Relaxed structures: Fr2NbBr6

Films of Fr2NbBr6 with (110) faces were cut to different thicknesses. Each has the bulk's composition, and bare surfaces. Indices refer to the conventional cell of the ordered crystal (Fm-3m). The in-plane lattice was held at the bulk's, and all atoms relaxed.

Fr2NbBr6 (Fm-3m), relaxed in PBEsol:
{"group": "Fm-3m", "cell": {"a": 10.765}, "sites": [["Br", "24e", 0, 0, 0.2382], ["Fr", "8c", 0.25, 0.25, 0.25], ["Nb", "4a", 0, 0, 0]]}

The (110) surface of Fr2NbBr6 (Fm-3m), 3.8 Å film, relaxed in r2SCAN:
9
Lattice="7.7768 0 0 0 10.998 0 0 0 16.624" pbc="T T F"
Br 2.068 5.499 6.474
Br 5.709 5.499 6.474
Br 3.888 2.905 8.312
Fr 0 3.084 8.312
Nb 3.888 5.499 8.312
Fr 0 7.914 8.312
Br 3.888 8.093 8.312
Br 2.068 5.499 10.15
Br 5.709 5.499 10.15

The (110) surface of Fr2NbBr6 (Fm-3m), 3.8 Å film, relaxed in PBEsol:
9
Lattice="7.6119 0 0 0 10.7648 0 0 0 16.624" pbc="T T F"
Br 1.998 5.382 6.491
Br 5.613 5.382 6.491
Br 3.806 2.813 8.312
Fr 0 3.021 8.312
Nb 3.806 5.382 8.312
Fr 0 7.743 8.312
Br 3.806 7.951 8.312
Br 1.998 5.382 10.133
Br 5.613 5.382 10.133

The (110) surface of Fr2NbBr6 (Fm-3m), 7.6 Å film, relaxed in r2SCAN:
18
Lattice="7.7768 0 0 0 10.998 0 0 0 20.4301" pbc="T T F"
Br 2.033 5.499 6.531
Br 5.744 5.499 6.531
Br 3.888 2.912 8.299
Nb 3.888 5.499 8.273
Br 3.888 8.086 8.299
Fr 0 2.883 8.397
Fr 0 8.115 8.397
Br 1.795 0 10.235
Br 5.982 0 10.235
Br 2.093 5.499 10.195
Br 5.683 5.499 10.195
Fr 3.888 2.616 12.033
Fr 3.888 8.382 12.033
Br 0 2.587 12.131
Br 0 8.411 12.131
Nb 0 0 12.157
Br 1.855 0 13.899
Br 5.921 0 13.899

The (110) surface of Fr2NbBr6 (Fm-3m), 7.6 Å film, relaxed in PBEsol:
18
Lattice="7.6119 0 0 0 10.7648 0 0 0 20.4301" pbc="T T F"
Br 1.955 5.382 6.594
Br 5.656 5.382 6.594
Br 3.806 2.818 8.332
Nb 3.806 5.382 8.321
Br 3.806 7.947 8.332
Fr 0 2.831 8.443
Fr 0 7.934 8.443
Br 1.775 0 10.2
Br 5.837 0 10.2
Br 2.031 5.382 10.23
Br 5.581 5.382 10.23
Fr 3.806 2.552 11.987
Fr 3.806 8.213 11.987
Nb 0 0 12.109
Br 0 2.565 12.098
Br 0 8.2 12.098
Br 1.85 0 13.836
Br 5.761 0 13.836

The (110) surface of Fr2NbBr6 (Fm-3m), 11.4 Å film, relaxed in r2SCAN:
27
Lattice="7.7768 0 0 0 10.998 0 0 0 24.2362" pbc="T T F"
Br 2.041 5.499 6.438
Br 5.735 5.499 6.438
Br 3.888 2.916 8.246
Nb 3.888 5.499 8.192
Br 3.888 8.082 8.246
Fr 0 2.884 8.351
Fr 0 8.114 8.351
Br 2.083 5.499 10.086
Br 5.693 5.499 10.086
Br 1.824 0 10.273
Br 5.952 0 10.273
Nb 0 0 12.118
Br 0 2.592 12.118
Fr 3.888 2.745 12.118
Fr 3.888 8.253 12.118
Br 0 8.406 12.118
Br 1.824 0 13.963
Br 5.952 0 13.963
Br 2.083 5.499 14.151
Br 5.693 5.499 14.151
Fr 0 2.884 15.885
Fr 0 8.114 15.885
Br 3.888 2.916 15.99
Nb 3.888 5.499 16.044
Br 3.888 8.082 15.99
Br 2.041 5.499 17.799
Br 5.735 5.499 17.799

The (110) surface of Fr2NbBr6 (Fm-3m), 11.4 Å film, relaxed in PBEsol:
27
Lattice="7.6119 0 0 0 10.7648 0 0 0 24.2362" pbc="T T F"
Br 1.968 5.382 6.543
Br 5.644 5.382 6.543
Br 3.806 2.823 8.327
Nb 3.806 5.382 8.283
Br 3.806 7.942 8.327
Fr 0 2.824 8.434
Fr 0 7.941 8.434
Br 2.018 5.382 10.16
Br 5.594 5.382 10.16
Br 1.807 0 10.288
Br 5.805 0 10.288
Nb 0 0 12.118
Br 0 2.571 12.118
Fr 3.806 2.688 12.118
Fr 3.806 8.077 12.118
Br 0 8.193 12.118
Br 1.807 0 13.948
Br 5.805 0 13.948
Br 2.018 5.382 14.076
Br 5.594 5.382 14.076
Fr 0 2.824 15.802
Fr 0 7.941 15.802
Br 3.806 2.823 15.91
Br 3.806 7.942 15.91
Nb 3.806 5.382 15.953
Br 1.968 5.382 17.693
Br 5.644 5.382 17.693

The (110) surface of Fr2NbBr6 (Fm-3m), 15.2 Å film, relaxed in r2SCAN:
36
Lattice="7.7768 0 0 0 10.998 0 0 0 28.0423" pbc="T T F"
Br 2.045 5.499 6.409
Br 5.732 5.499 6.409
Br 3.888 2.918 8.219
Nb 3.888 5.499 8.169
Br 3.888 8.08 8.219
Fr 0 2.884 8.312
Fr 0 8.114 8.312
Br 2.082 5.499 10.061
Br 5.695 5.499 10.061
Br 1.818 0 10.201
Br 5.959 0 10.201
Nb 0 0 12.061
Br 0 2.589 12.075
Fr 3.888 2.748 12.083
Fr 3.888 8.25 12.083
Br 0 8.409 12.075
Br 1.836 0 13.872
Br 5.941 0 13.872
Br 2.053 5.499 14.17
Br 5.724 5.499 14.17
Fr 0 2.751 15.96
Br 3.888 2.91 15.967
Nb 3.888 5.499 15.982
Br 3.888 8.088 15.967
Fr 0 8.247 15.96
Br 2.071 5.499 17.842
Br 5.706 5.499 17.842
Br 1.806 0 17.981
Br 5.97 0 17.981
Fr 3.888 2.615 19.73
Fr 3.888 8.383 19.73
Br 0 2.581 19.823
Br 0 8.417 19.823
Nb 0 0 19.873
Br 1.844 0 21.633
Br 5.933 0 21.633

The (110) surface of Fr2NbBr6 (Fm-3m), 15.2 Å film, relaxed in PBEsol:
36
Lattice="7.6119 0 0 0 10.7648 0 0 0 28.0423" pbc="T T F"
Br 1.969 5.382 6.556
Br 5.643 5.382 6.556
Br 3.806 2.824 8.336
Nb 3.806 5.382 8.29
Br 3.806 7.941 8.336
Fr 0 2.827 8.437
Fr 0 7.938 8.437
Br 2.02 5.382 10.169
Br 5.592 5.382 10.169
Br 1.798 0 10.253
Br 5.814 0 10.253
Nb 0 0 12.097
Br 0 2.565 12.118
Fr 3.806 2.692 12.121
Fr 3.806 8.073 12.121
Br 0 8.2 12.118
Br 1.82 0 13.89
Br 5.792 0 13.89
Br 1.986 5.382 14.152
Br 5.626 5.382 14.152
Fr 0 2.691 15.922
Br 3.806 2.817 15.925
Nb 3.806 5.382 15.945
Br 3.806 7.947 15.925
Fr 0 8.074 15.922
Br 2.008 5.382 17.79
Br 5.604 5.382 17.79
Br 1.786 0 17.874
Br 5.826 0 17.874
Fr 3.806 2.555 19.605
Fr 3.806 8.209 19.605
Br 0 2.559 19.706
Br 0 8.206 19.706
Nb 0 0 19.753
Br 1.837 0 21.487
Br 5.775 0 21.487
